Relaxed crystal structures

GaAlSe2Br2 (Pm), relaxed in r2SCAN:
{"group": "Pm", "cell": {"a": 5.562, "b": 3.852, "c": 8.119, "beta": 90.26}, "sites": [["Al", "1a", 0, 0, 0.13], ["Ga", "1b", 0.5016, 0.5, 0.8888], ["Se", "1b", 0.2682, 0.5, 0.1419], ["Se", "1a", 0.7734, 0, 0.8745], ["Br", "1a", 0.7814, 0, 0.3629], ["Br", "1b", 0.2764, 0.5, 0.6518]]}

GaAlI4 (Pnna), relaxed in r2SCAN:
{"group": "Pnna", "cell": {"a": 8.317, "b": 10.889, "c": 11.131}, "sites": [["Ga", "4d", 0.5904, 0.25, 0.25], ["Al", "4c", 0.25, 0, 0.1835], ["I", "8e", 0.3268, 0.1855, 0.0542], ["I", "8e", 0.0012, 0.0408, 0.311]]}

NaAlI4 (Pnna), relaxed in r2SCAN:
{"group": "Pnna", "cell": {"a": 9.117, "b": 11.349, "c": 9.948}, "sites": [["Na", "4d", 0.5381, 0.25, 0.25], ["Al", "4c", 0.25, 0, 0.1486], ["I", "8e", 0.2763, 0.19, 0.0118], ["I", "8e", 0.0218, 0.0158, 0.2964]]}

GaAlI4 (P212121), relaxed in r2SCAN:
{"group": "P2_12_12_1", "cell": {"a": 12.334, "b": 11.922, "c": 7.165}, "sites": [["Ga", "4a", 0.1092, 0.2087, 0.5532], ["Al", "4a", 0.0326, 0.466, 0.2326], ["I", "4a", 0.0249, 0.4747, 0.5864], ["I", "4a", 0.1469, 0.2955, 0.1403], ["I", "4a", 0.3409, 0.0436, 0.8995], ["I", "4a", 0.3791, 0.3584, 0.5906]]}

Ga2Al3SeI9 (P1), relaxed in r2SCAN:
{"group": "P1", "cell": {"a": 8.07, "b": 9.909, "c": 10.098, "alpha": 116.07, "beta": 73.85, "gamma": 80.16}, "sites": [["Se", "1a", 0, 0, 0], ["Al", "1a", 0.836, 0.2612, 0.2375], ["Al", "1a", 0.0987, 0.817, 0.0854], ["Al", "1a", 0.2616, 0.0182, 0.8231], ["I", "1a", -0.0115, 0.3482, 0.432], ["I", "1a", 0.5145, 0.2676, 0.3833], ["I", "1a", 0.7673, 0.4506, 0.1357], ["I", "1a", 0.8576, 0.886, 0.3446], ["I", "1a", 0.413, 0.7863, 0.0993], ["I", "1a", 0.1254, 0.5531, 0.8471], ["I", "1a", 0.1559, 0.0588, 0.6277], ["I", "1a", 0.5162, 0.7372, 0.6512], ["I", "1a", 0.4019, 0.2176, 0.9624], ["Ga", "1a", 0.5392, 0.4551, 0.7485], ["Ga", "1a", 0.3653, 0.5875, 0.3801]]}

Ga2Al3SeI9 (P3), relaxed in r2SCAN:
{"group": "P3", "cell": {"a": 10.414, "c": 8.32}, "sites": [["Se", "1a", 0, 0, 0.113], ["Al", "3d", 0.2123, 0.9841, 0.017], ["I", "3d", 0.3085, 1.0758, 0.7397], ["I", "3d", 0.4124, 0.1245, 0.2307], ["I", "3d", 0.1283, 0.7075, 0.0445], ["Ga", "1c", "2/3", "1/3", 0.99], ["Ga", "1b", "1/3", "2/3", 0.8098]]}

Ga2Al3SeI9 (P1), relaxed in r2SCAN:
{"group": "P1", "cell": {"a": 7.98, "b": 10.057, "c": 10.223, "alpha": 109.43, "beta": 100.18, "gamma": 111.61}, "sites": [["Ga", "1a", 0, 0, 0], ["Ga", "1a", 0.1724, 0.3748, 0.5923], ["Al", "1a", 0.2607, 0.4892, 0.2388], ["Al", "1a", 0.4814, 0.7549, 0.0351], ["Al", "1a", 0.7265, 0.9273, 0.4667], ["Se", "1a", 0.4225, 0.7572, 0.2606], ["I", "1a", 0.0252, 0.9542, 0.4028], ["I", "1a", 0.0425, 0.5176, 0.3907], ["I", "1a", 0.0629, 0.3116, 0.965], ["I", "1a", 0.1652, 0.6719, 0.8422], ["I", "1a", 0.4391, 0.353, 0.3193], ["I", "1a", 0.6456, 0.592, 0.9384], ["I", "1a", 0.6814, 0.049, 0.1017], ["I", "1a", 0.6962, 0.8187, 0.659], ["I", "1a", 0.732, 0.1997, 0.5599]]}

Ga2Al3SI9 (P1), relaxed in r2SCAN:
{"group": "P1", "cell": {"a": 7.952, "b": 10.152, "c": 10.194, "alpha": 109.25, "beta": 100.62, "gamma": 113.11}, "sites": [["Ga", "1a", 0, 0, 0], ["Ga", "1a", 0.1528, 0.3699, 0.5912], ["Al", "1a", 0.2475, 0.4844, 0.2379], ["Al", "1a", 0.4719, 0.7404, 0.0411], ["Al", "1a", 0.7045, 0.9137, 0.4665], ["S", "1a", 0.4255, 0.7346, 0.2555], ["I", "1a", 0.0212, 0.9549, 0.4254], ["I", "1a", 0.0304, 0.5174, 0.3878], ["I", "1a", 0.0404, 0.3014, 0.9612], ["I", "1a", 0.1508, 0.6618, 0.8479], ["I", "1a", 0.416, 0.3431, 0.3182], ["I", "1a", 0.6285, 0.5779, 0.9379], ["I", "1a", 0.6839, 0.0373, 0.1138], ["I", "1a", 0.662, 0.8078, 0.6596], ["I", "1a", 0.7002, 0.1794, 0.5508]]}

Ga2Al3SeI8Br (P1), relaxed in r2SCAN:
{"group": "P1", "cell": {"a": 7.945, "b": 10.126, "c": 10.089, "alpha": 110.06, "beta": 98.52, "gamma": 111.86}, "sites": [["Ga", "1a", 0, 0, 0], ["Ga", "1a", 0.1715, 0.3745, 0.5878], ["Al", "1a", 0.2688, 0.4881, 0.2329], ["Al", "1a", 0.4758, 0.7561, 0.0241], ["Al", "1a", 0.7321, 0.9249, 0.455], ["Se", "1a", 0.4265, 0.7554, 0.2554], ["I", "1a", 0.0251, 0.952, 0.3744], ["I", "1a", 0.0436, 0.5141, 0.3864], ["I", "1a", 0.0794, 0.3079, 0.9575], ["I", "1a", 0.1523, 0.667, 0.8419], ["I", "1a", 0.4471, 0.3556, 0.316], ["Br", "1a", 0.6284, 0.613, 0.9261], ["I", "1a", 0.668, 0.0482, 0.0868], ["I", "1a", 0.7149, 0.8179, 0.65], ["I", "1a", 0.7328, 0.1947, 0.5555]]}

GaAl2SI5 (P-1), relaxed in r2SCAN:
{"group": "P-1", "cell": {"a": 7.225, "b": 11.837, "c": 12.02, "alpha": 59.5, "beta": 89.52, "gamma": 80.36}, "sites": [["Al", "2i", 0.0043, -0.0003, 0.1346], ["Al", "2i", 0.9222, 0.3474, 0.8274], ["S", "2i", 0.8429, 0.1427, 0.931], ["I", "2i", 0.2255, 0.1024, 0.1987], ["I", "2i", 0.7919, 0.8955, 0.3096], ["I", "2i", 0.2712, 0.3601, 0.8159], ["I", "2i", 0.7525, 0.4692, 0.9362], ["I", "2i", 0.7484, 0.4721, 0.5997], ["Ga", "2i", 0.5435, 0.3854, 0.3007]]}

GaAl2SI5 (P-1), relaxed in r2SCAN:
{"group": "P-1", "cell": {"a": 7.447, "b": 11.483, "c": 18.869, "alpha": 86.06, "beta": 83.1, "gamma": 89.62}, "sites": [["Ga", "2i", 0.2018, 0.2221, 0.214], ["Ga", "2i", 0.2567, 0.6974, 0.2939], ["Al", "2i", 0.0558, 0.1084, 0.039], ["Al", "2i", 0.0962, 0.1584, 0.8289], ["Al", "2i", 0.4072, 0.3823, 0.536], ["Al", "2i", 0.4191, 0.6496, 0.6662], ["S", "2i", 0.0657, 0.9102, 0.0658], ["S", "2i", 0.4496, 0.4651, 0.4206], ["I", "2i", 0.0051, 0.3722, 0.8201], ["I", "2i", 0.045, 0.9421, 0.2694], ["I", "2i", 0.0737, 0.3506, 0.5687], ["I", "2i", 0.0819, 0.6731, 0.6617], ["I", "2i", 0.1598, 0.7841, 0.8745], ["I", "2i", 0.3662, 0.1942, 0.034], ["I", "2i", 0.4182, 0.8022, 0.4397], ["I", "2i", 0.423, 0.1536, 0.3521], ["I", "2i", 0.4332, 0.1267, 0.8155], ["I", "2i", 0.488, 0.4536, 0.2191]]}

Ga2Al3SI9 (P1), relaxed in r2SCAN:
{"group": "P1", "cell": {"a": 8.068, "b": 9.799, "c": 10.087, "alpha": 116.06, "beta": 72.81, "gamma": 80.61}, "sites": [["S", "1a", 0.016, 0.008, 0.012], ["Al", "1a", 0.8388, 0.257, 0.2353], ["Al", "1a", 0.0971, 0.8201, 0.0809], ["Al", "1a", 0.2533, 0.0204, 0.8259], ["I", "1a", 0.9796, 0.351, 0.437], ["I", "1a", 0.513, 0.2594, 0.3729], ["I", "1a", 0.7744, 0.4461, 0.1315], ["I", "1a", 0.8533, 0.8888, 0.343], ["I", "1a", 0.4128, 0.7739, 0.0913], ["I", "1a", 0.1127, 0.5625, 0.8393], ["I", "1a", 0.1362, 0.0557, 0.6344], ["I", "1a", 0.514, 0.7407, 0.6509], ["I", "1a", 0.3923, 0.2288, 0.9572], ["Ga", "1a", 0.5277, 0.437, 0.7425], ["Ga", "1a", 0.3654, 0.5895, 0.3806]]}

Ga2Al3SI9 (P-1), relaxed in r2SCAN:
{"group": "P-1", "cell": {"a": 11.049, "b": 11.023, "c": 11.669, "alpha": 85.79, "beta": 81.92, "gamma": 119.98}, "sites": [["S", "2i", 0.5976, 0.2755, 0.3048], ["Al", "2i", 0.3877, 0.107, 0.2535], ["Al", "2i", 0.7874, 0.241, 0.245], ["Al", "2i", 0.6554, 0.5079, 0.2432], ["I", "2i", 0.4042, 0.126, 0.0327], ["I", "2i", 0.8603, 0.277, 0.023], ["I", "2i", 0.7147, 0.5792, 0.021], ["I", "2i", 0.1707, 0.1266, 0.3368], ["I", "2i", 0.7326, -0.0104, 0.3203], ["I", "2i", 0.8709, 0.6889, 0.3216], ["I", "2i", 0.3246, 0.8622, 0.3441], ["I", "2i", -0.0051, 0.406, 0.3333], ["I", "2i", 0.4497, 0.5356, 0.3309], ["Ga", "2i", 0.6954, 0.3547, 0.8609], ["Ga", "2i", 0.9767, 0.9781, 0.1633]]}

Ga2Al3SeI9 (P1), relaxed in r2SCAN:
{"group": "P1", "cell": {"a": 10.012, "b": 10.415, "c": 14.2, "alpha": 75.41, "beta": 87.75, "gamma": 68.16}, "sites": [["Ga", "1a", 0, 0, 0], ["Ga", "1a", 0.179, 0.1613, 0.5157], ["Ga", "1a", 0.494, 0.5163, 0.5026], ["Ga", "1a", 0.7081, 0.5019, 0.1234], ["Al", "1a", 0.0231, 0.4228, 0.9352], ["Al", "1a", 0.1027, 0.7659, 0.784], ["Al", "1a", 0.197, 0.412, 0.6885], ["Al", "1a", 0.5901, 0.8883, 0.4791], ["Al", "1a", 0.7476, 0.1802, 0.3628], ["Al", "1a", 0.842, 0.8392, 0.2595], ["Se", "1a", 0.0277, 0.5709, 0.774], ["Se", "1a", 0.8029, 0.9245, 0.4073], ["I", "1a", 0.1086, 0.7752, 0.2302], ["I", "1a", 0.1358, 0.1869, 0.7313], ["I", "1a", 0.1442, 0.5064, 0.5049], ["I", "1a", 0.1862, 0.8361, 0.6131], ["I", "1a", 0.245, 0.2057, 0.0038], ["I", "1a", 0.2909, 0.7138, 0.9159], ["I", "1a", 0.3895, 0.9287, 0.3597], ["I", "1a", 0.4576, 0.373, 0.7277], ["I", "1a", 0.4961, 0.3409, 0.2917], ["I", "1a", 0.501, 0.0593, 0.5887], ["I", "1a", 0.6825, 0.6373, 0.5955], ["I", "1a", 0.6982, 0.0159, 0.1058], ["I", "1a", 0.7773, 0.6167, 0.305], ["I", "1a", 0.799, 0.2455, 0.5165], ["I", "1a", 0.8033, 0.3538, 0.9247], ["I", "1a", 0.8667, 0.9599, 0.8109], ["I", "1a", 0.9351, 0.2167, 0.2408], ["I", "1a", 0.9616, 0.5881, 0.0496]]}

Ga2Al3SeI9 (R-3), relaxed in r2SCAN:
{"group": "R-3", "cell": {"a": 10.469, "c": 39.525}, "sites": [["Ga", "6c", 0, 0, 0.0821], ["Ga", "6c", 0, 0, 0.2961], ["Al", "18f", 0.0204, 0.2266, 0.4209], ["Se", "6c", 0, 0, 0.4429], ["I", "18f", 0.0395, 0.2453, 0.2427], ["I", "18f", 0.0404, 0.5915, 0.3046], ["I", "18f", 0.0434, 0.2555, 0.1313]]}
